Relaxed structures: AlAs0.125P0.875/GaP on In0.125Ga0.875P(001)

Each layer is strained to the substrate's lattice, and an alloy is one quasirandom cell.

Bulk AlAs0.125P0.875, strained in its (001) plane (AlAs0.125P0.875), relaxed in r2SCAN+rVV10:
{"group": "C2", "cell": {"a": 10.982, "b": 10.982, "c": 10.969, "beta": 90.0}, "sites": [["Al", "2a", 0, 0.2554, 0], ["Al", "2a", 0, 0.7497, 0], ["Al", "2b", 0, 0.25, 0.5], ["Al", "2b", 0, 0.7492, 0.5], ["Al", "4c", 0.0002, 0.5006, 0.7491], ["Al", "4c", 0.0027, 0.9974, 0.7466], ["Al", "4c", 0.247, 0.7523, 0.7458], ["Al", "4c", 0.2472, 0.4975, 0.0033], ["Al", "4c", 0.2496, 0.5004, 0.5008], ["Al", "4c", 0.2498, 0.7498, 0.2502], ["As", "4c", 0.1259, 0.1248, 0.126], ["P", "4c", 0.1241, 0.6251, 0.1261], ["P", "4c", 0.1241, 0.6249, 0.6239], ["P", "4c", 0.1249, 0.376, 0.3761], ["P", "4c", 0.1249, 0.874, 0.8741], ["P", "4c", 0.1251, 0.8741, 0.376], ["P", "4c", 0.1252, 0.376, 0.8737], ["P", "4c", 0.1259, 0.1251, 0.6239]]}

A superlattice of the two layers (24 Al, 4 As, 24 Ga and 44 P atoms), relaxed in r2SCAN:
96
Lattice="7.7655 0 0 0 7.7655 0 0 0 32.6131" pbc="T T T"
Al 3.926 0 0.67
Al 3.886 3.884 0.707
Al 7.762 3.893 0.691
Al 7.724 7.755 0.653
P 1.933 3.894 2.057
P 5.832 3.892 2.061
As 1.934 7.756 2.057
P 5.833 7.756 2.062
Al 5.866 1.943 3.402
Al 1.898 1.983 3.436
Al 5.827 5.822 3.441
Al 1.939 5.785 3.475
As 3.891 1.947 4.815
P 7.757 1.948 4.821
P 3.891 5.818 4.817
P 7.758 5.818 4.82
Al 3.888 3.922 6.218
Al 7.76 3.885 6.185
Al 3.883 7.726 6.21
Al 0 7.763 6.177
P 1.934 3.889 7.554
P 5.832 3.889 7.553
P 1.934 7.76 7.553
P 5.832 7.76 7.553
Al 1.941 1.941 8.909
Al 5.824 1.947 8.901
Al 1.936 5.824 8.917
Al 5.83 5.819 8.909
P 3.889 1.949 10.265
P 7.759 1.949 10.265
P 3.889 5.817 10.266
P 7.759 5.817 10.264
Al 3.923 0.001 11.608
Al 3.885 3.883 11.642
Al 7.763 3.89 11.633
Al 7.726 7.759 11.599
P 1.935 3.893 12.998
P 5.83 3.891 12.999
As 1.936 7.757 13.004
P 5.831 7.756 13.002
Al 5.868 1.944 14.341
Al 1.895 1.985 14.379
Al 1.94 5.782 14.418
Al 5.825 5.821 14.381
As 3.892 1.949 15.748
P 7.755 1.95 15.757
P 3.892 5.815 15.754
P 7.756 5.816 15.751
Ga 7.754 3.887 17.121
Ga 3.883 7.726 17.14
Ga 7.765 7.761 17.105
Ga 3.893 3.921 17.156
P 1.932 3.891 18.473
P 5.832 3.891 18.493
P 1.933 7.757 18.47
P 5.832 7.757 18.473
Ga 1.94 1.941 19.812
Ga 5.825 1.937 19.819
Ga 1.93 5.824 19.828
Ga 5.835 5.828 19.835
P 0.002 1.94 21.166
P 3.881 1.94 21.162
P 0.001 5.825 21.185
P 3.881 5.825 21.166
Ga 0.001 0.004 22.52
Ga 3.882 0.001 22.513
Ga 0 3.878 22.518
Ga 3.882 3.882 22.511
P 1.943 0.001 23.862
P 5.823 0.001 23.862
P 1.943 3.881 23.861
P 5.822 3.881 23.861
Ga 1.942 1.94 25.207
Ga 5.823 1.941 25.209
Ga 1.942 5.825 25.205
Ga 5.824 5.824 25.207
P 0.002 1.94 26.553
P 3.881 1.94 26.553
P 0.002 5.826 26.553
P 3.881 5.826 26.553
Ga 0.001 0 27.903
Ga 3.882 0.001 27.901
Ga 0.005 3.882 27.896
Ga 3.879 3.881 27.894
P 5.823 0.002 29.248
P 1.943 3.881 29.249
P 5.823 3.881 29.229
P 1.943 0.002 29.252
Ga 1.942 1.942 30.603
Ga 5.824 1.952 30.586
Ga 1.946 5.823 30.596
Ga 5.82 5.813 30.579
P 7.757 1.951 31.949
P 3.892 5.815 31.949
P 7.757 5.815 31.929
P 3.891 1.951 31.952
